Relaxed structures from a DFT study of Mo(C2H5)F adsorbed on Mo(110)

They can include metastable forms and reference structures, such as a clean host or a free molecule. Learned potentials proposed many of the starting structures, and made any amorphous part.

A slab (C2FH5Mo65), relaxed in rev-vdW-DF2 with the first 32 atoms held:
73
Lattice="10.9074 0 0 -3.6358 10.2836 0 0 0 25" pbc="T T F"
Mo 0 0 6
Mo 2.727 0 6
Mo 5.454 0 6
Mo 8.181 0 6
Mo -0.909 2.571 6
Mo 1.818 2.571 6
Mo 4.545 2.571 6
Mo 7.272 2.571 6
Mo -1.818 5.142 6
Mo 0.909 5.142 6
Mo 3.636 5.142 6
Mo 6.363 5.142 6
Mo -2.727 7.713 6
Mo 0 7.713 6
Mo 2.727 7.713 6
Mo 5.454 7.713 6
Mo 0.909 1.285 8.226
Mo 3.636 1.285 8.226
Mo 6.363 1.285 8.226
Mo 9.089 1.285 8.226
Mo 0 3.856 8.226
Mo 2.727 3.856 8.226
Mo 5.454 3.856 8.226
Mo 8.181 3.856 8.226
Mo -0.909 6.427 8.226
Mo 1.818 6.427 8.226
Mo 4.545 6.427 8.226
Mo 7.272 6.427 8.226
Mo -1.818 8.998 8.226
Mo 0.909 8.998 8.226
Mo 3.636 8.998 8.226
Mo 6.363 8.998 8.226
Mo 7.252 2.542 10.431
Mo 0.022 7.742 10.428
Mo -0.001 0 10.458
Mo 2.721 0.002 10.463
Mo 5.454 0 10.469
Mo 8.184 0 10.463
Mo 1.808 2.578 10.466
Mo 4.541 2.575 10.463
Mo 9.992 2.575 10.475
Mo 0.901 5.147 10.477
Mo 3.636 5.142 10.458
Mo 6.37 5.135 10.472
Mo 9.086 5.142 10.456
Mo -2.717 7.708 10.473
Mo 2.729 7.709 10.463
Mo 5.464 7.705 10.466
Mo 0.9 1.286 12.602
Mo 3.637 1.284 12.602
Mo 6.366 1.292 12.587
Mo 9.092 1.261 12.607
Mo 8.161 3.836 12.617
Mo 2.731 3.863 12.602
Mo 5.433 3.85 12.602
Mo 1.843 6.434 12.606
Mo 4.545 6.42 12.594
Mo -0.895 6.457 12.62
Mo -1.821 9.023 12.603
Mo 0.906 8.994 12.587
Mo 3.639 8.997 12.601
Mo 6.368 9.001 12.593
Mo 0.063 3.809 12.739
Mo 7.248 6.444 12.766
Mo -1.749 5.126 14.485
H 6.599 6.88 14.678
F -0.12 3.975 14.933
C 7.478 6.313 15.159
H -2.537 8.256 15.599
H 6.951 5.518 15.726
C 8.213 7.284 16.091
H -1.681 6.921 16.375
H 7.668 7.438 17.037

A slab (C2FH5Mo65), relaxed in rev-vdW-DF2 with the first 32 atoms held:
73
Lattice="10.9074 0 0 -3.6358 10.2836 0 0 0 25" pbc="T T F"
Mo 0 0 6
Mo 2.727 0 6
Mo 5.454 0 6
Mo 8.181 0 6
Mo -0.909 2.571 6
Mo 1.818 2.571 6
Mo 4.545 2.571 6
Mo 7.272 2.571 6
Mo -1.818 5.142 6
Mo 0.909 5.142 6
Mo 3.636 5.142 6
Mo 6.363 5.142 6
Mo -2.727 7.713 6
Mo 0 7.713 6
Mo 2.727 7.713 6
Mo 5.454 7.713 6
Mo 0.909 1.285 8.226
Mo 3.636 1.285 8.226
Mo 6.363 1.285 8.226
Mo 9.089 1.285 8.226
Mo 0 3.856 8.226
Mo 2.727 3.856 8.226
Mo 5.454 3.856 8.226
Mo 8.181 3.856 8.226
Mo -0.909 6.427 8.226
Mo 1.818 6.427 8.226
Mo 4.545 6.427 8.226
Mo 7.272 6.427 8.226
Mo -1.818 8.998 8.226
Mo 0.909 8.998 8.226
Mo 3.636 8.998 8.226
Mo 6.363 8.998 8.226
Mo 6.383 5.172 10.428
Mo -0.93 10.256 10.431
Mo -0.001 0.003 10.463
Mo 5.445 0.005 10.472
Mo 8.169 0.007 10.466
Mo -0.909 2.571 10.458
Mo 1.824 2.566 10.475
Mo 4.546 2.568 10.456
Mo 7.264 2.578 10.473
Mo -1.814 5.138 10.463
Mo 0.919 5.135 10.466
Mo 3.643 5.136 10.477
Mo -2.727 7.713 10.469
Mo 0.005 7.711 10.463
Mo 2.727 7.713 10.458
Mo 5.449 7.713 10.463
Mo 0.885 1.28 12.607
Mo 3.622 1.26 12.617
Mo 9.09 1.292 12.593
Mo 0.004 3.848 12.602
Mo 5.477 3.879 12.62
Mo 8.205 3.862 12.603
Mo -0.911 6.428 12.602
Mo 1.823 6.434 12.602
Mo 7.269 6.423 12.587
Mo 4.543 6.454 12.606
Mo -1.812 9.003 12.587
Mo 0.91 8.976 12.602
Mo 3.629 8.996 12.594
Mo 6.361 9.001 12.601
Mo 2.662 3.9 12.739
Mo 6.387 1.27 12.766
Mo 4.506 2.63 14.486
H 7.016 0.809 14.68
F 2.878 3.783 14.933
C 6.184 1.441 15.161
H 7.707 2.942 15.608
H 5.612 0.676 15.724
C 6.846 2.459 16.097
H 6.159 3.285 16.387
H 7.177 1.995 17.041

A slab (C2FH5Mo65), relaxed in rev-vdW-DF2 with the first 32 atoms held:
73
Lattice="10.9074 0 0 -3.6358 10.2836 0 0 0 25" pbc="T T F"
Mo 0 0 6
Mo 2.727 0 6
Mo 5.454 0 6
Mo 8.181 0 6
Mo -0.909 2.571 6
Mo 1.818 2.571 6
Mo 4.545 2.571 6
Mo 7.272 2.571 6
Mo -1.818 5.142 6
Mo 0.909 5.142 6
Mo 3.636 5.142 6
Mo 6.363 5.142 6
Mo -2.727 7.713 6
Mo 0 7.713 6
Mo 2.727 7.713 6
Mo 5.454 7.713 6
Mo 0.909 1.285 8.226
Mo 3.636 1.285 8.226
Mo 6.363 1.285 8.226
Mo 9.089 1.285 8.226
Mo 0 3.856 8.226
Mo 2.727 3.856 8.226
Mo 5.454 3.856 8.226
Mo 8.181 3.856 8.226
Mo -0.909 6.427 8.226
Mo 1.818 6.427 8.226
Mo 4.545 6.427 8.226
Mo 7.272 6.427 8.226
Mo -1.818 8.998 8.226
Mo 0.909 8.998 8.226
Mo 3.636 8.998 8.226
Mo 6.363 8.998 8.226
Mo 3.628 5.111 10.436
Mo -2.719 7.745 10.433
Mo 2.719 7.721 10.45
Mo 0 0.01 10.456
Mo 2.737 0.01 10.47
Mo 5.458 0.006 10.459
Mo 1.809 2.561 10.47
Mo 4.548 2.565 10.461
Mo 7.255 2.579 10.482
Mo 9.994 2.567 10.46
Mo -1.811 5.135 10.452
Mo 0.905 5.14 10.45
Mo 6.329 5.127 10.471
Mo 0.005 7.715 10.451
Mo 5.487 7.726 10.46
Mo 4.56 10.278 10.484
Mo 0.888 1.271 12.601
Mo 3.65 1.291 12.6
Mo 6.353 1.321 12.614
Mo 9.094 1.257 12.606
Mo -0.005 3.846 12.613
Mo 8.241 3.846 12.595
Mo 2.736 3.853 12.563
Mo -0.837 6.412 12.613
Mo 1.76 6.442 12.618
Mo 7.386 6.418 12.592
Mo 4.44 6.461 12.582
Mo -1.825 9.001 12.566
Mo 0.919 9.006 12.615
Mo 3.574 9.016 12.594
Mo 5.497 3.895 12.793
Mo 6.34 8.927 12.797
Mo 5.912 6.426 14.479
H 6.117 9.521 14.781
F 5.612 4.411 14.912
C 6.237 8.465 15.21
H -2.532 8.764 15.526
H 5.304 8.408 15.82
C 7.483 8.477 16.105
H 7.697 7.482 16.534
H 7.375 9.18 16.948

A slab (C2FH5Mo65), relaxed in rev-vdW-DF2 with the first 32 atoms held:
73
Lattice="10.9074 0 0 -3.6358 10.2836 0 0 0 25" pbc="T T F"
Mo 0 0 6
Mo 2.727 0 6
Mo 5.454 0 6
Mo 8.181 0 6
Mo -0.909 2.571 6
Mo 1.818 2.571 6
Mo 4.545 2.571 6
Mo 7.272 2.571 6
Mo -1.818 5.142 6
Mo 0.909 5.142 6
Mo 3.636 5.142 6
Mo 6.363 5.142 6
Mo -2.727 7.713 6
Mo 0 7.713 6
Mo 2.727 7.713 6
Mo 5.454 7.713 6
Mo 0.909 1.285 8.226
Mo 3.636 1.285 8.226
Mo 6.363 1.285 8.226
Mo 9.089 1.285 8.226
Mo 0 3.856 8.226
Mo 2.727 3.856 8.226
Mo 5.454 3.856 8.226
Mo 8.181 3.856 8.226
Mo -0.909 6.427 8.226
Mo 1.818 6.427 8.226
Mo 4.545 6.427 8.226
Mo 7.272 6.427 8.226
Mo -1.818 8.998 8.226
Mo 0.909 8.998 8.226
Mo 3.636 8.998 8.226
Mo 6.363 8.998 8.226
Mo 7.255 2.538 10.431
Mo -2.707 7.723 10.45
Mo -0.002 0.004 10.453
Mo 2.725 0.011 10.467
Mo -0.907 2.569 10.462
Mo 1.813 2.579 10.464
Mo 4.538 2.575 10.472
Mo 0.897 5.148 10.474
Mo 3.633 5.141 10.456
Mo 6.362 5.117 10.464
Mo -1.824 5.172 10.456
Mo 0.011 7.723 10.458
Mo 2.734 7.708 10.461
Mo 5.461 7.707 10.468
Mo 1.812 10.273 10.469
Mo 4.55 10.277 10.458
Mo 9.114 1.239 12.617
Mo 0.898 1.308 12.609
Mo 3.639 1.294 12.6
Mo 6.37 1.289 12.581
Mo -0.021 3.836 12.626
Mo 8.186 3.804 12.601
Mo 2.706 3.862 12.609
Mo 5.442 3.879 12.619
Mo 1.857 6.417 12.588
Mo 4.533 6.438 12.618
Mo -1.833 9.015 12.576
Mo 0.916 9.008 12.584
Mo 3.632 8.994 12.608
Mo 6.342 9.031 12.617
Mo -0.911 6.442 12.714
Mo 7.251 6.468 12.68
Mo 8.238 5.228 14.609
H 0.03 6.672 14.556
C -0.892 6.332 15.154
H -1.489 8.42 15.411
H -0.445 5.518 15.763
F 7.052 4.735 16.005
C -1.336 7.516 16.023
H -2.288 7.322 16.546
H -0.581 7.748 16.794

A slab (C2FH5Mo65), relaxed in rev-vdW-DF2 with the first 32 atoms held:
73
Lattice="10.9074 0 0 -3.6358 10.2836 0 0 0 25" pbc="T T F"
Mo 0 0 6
Mo 2.727 0 6
Mo 5.454 0 6
Mo 8.181 0 6
Mo -0.909 2.571 6
Mo 1.818 2.571 6
Mo 4.545 2.571 6
Mo 7.272 2.571 6
Mo -1.818 5.142 6
Mo 0.909 5.142 6
Mo 3.636 5.142 6
Mo 6.363 5.142 6
Mo -2.727 7.713 6
Mo 0 7.713 6
Mo 2.727 7.713 6
Mo 5.454 7.713 6
Mo 0.909 1.285 8.226
Mo 3.636 1.285 8.226
Mo 6.363 1.285 8.226
Mo 9.089 1.285 8.226
Mo 0 3.856 8.226
Mo 2.727 3.856 8.226
Mo 5.454 3.856 8.226
Mo 8.181 3.856 8.226
Mo -0.909 6.427 8.226
Mo 1.818 6.427 8.226
Mo 4.545 6.427 8.226
Mo 7.272 6.427 8.226
Mo -1.818 8.998 8.226
Mo 0.909 8.998 8.226
Mo 3.636 8.998 8.226
Mo 6.363 8.998 8.226
Mo 1.831 2.591 10.445
Mo 0.933 5.174 10.43
Mo -2.723 7.705 10.448
Mo 4.526 10.265 10.448
Mo 2.713 0.012 10.473
Mo 5.441 0.003 10.462
Mo 10.896 0.004 10.478
Mo 4.546 2.572 10.454
Mo 7.27 2.555 10.468
Mo 9.996 2.555 10.473
Mo -1.805 5.143 10.455
Mo 3.651 5.142 10.467
Mo 6.374 5.134 10.468
Mo -0.007 7.723 10.46
Mo 2.728 7.72 10.468
Mo 5.463 7.701 10.464
Mo 3.593 1.278 12.608
Mo 6.315 1.295 12.613
Mo 2.766 3.84 12.617
Mo 5.456 3.85 12.613
Mo 0.034 3.903 12.595
Mo 1.816 6.414 12.573
Mo 4.538 6.423 12.603
Mo 7.293 6.411 12.609
Mo -0.936 6.457 12.621
Mo 6.392 8.943 12.575
Mo -1.774 8.966 12.6
Mo 0.919 8.997 12.616
Mo 3.608 8.98 12.576
Mo 0.889 1.298 12.731
Mo 8.992 1.281 12.691
Mo 8.198 3.84 12.683
H 5.885 10.262 14.225
H 0.462 0.165 14.279
C 10.368 0.739 14.605
Mo -0.962 2.844 14.555
C 10.346 0.486 16.131
F -1.295 3.843 16.134
H 6.966 9.723 16.364
H 9.349 0.694 16.547
H 0.173 1.131 16.639
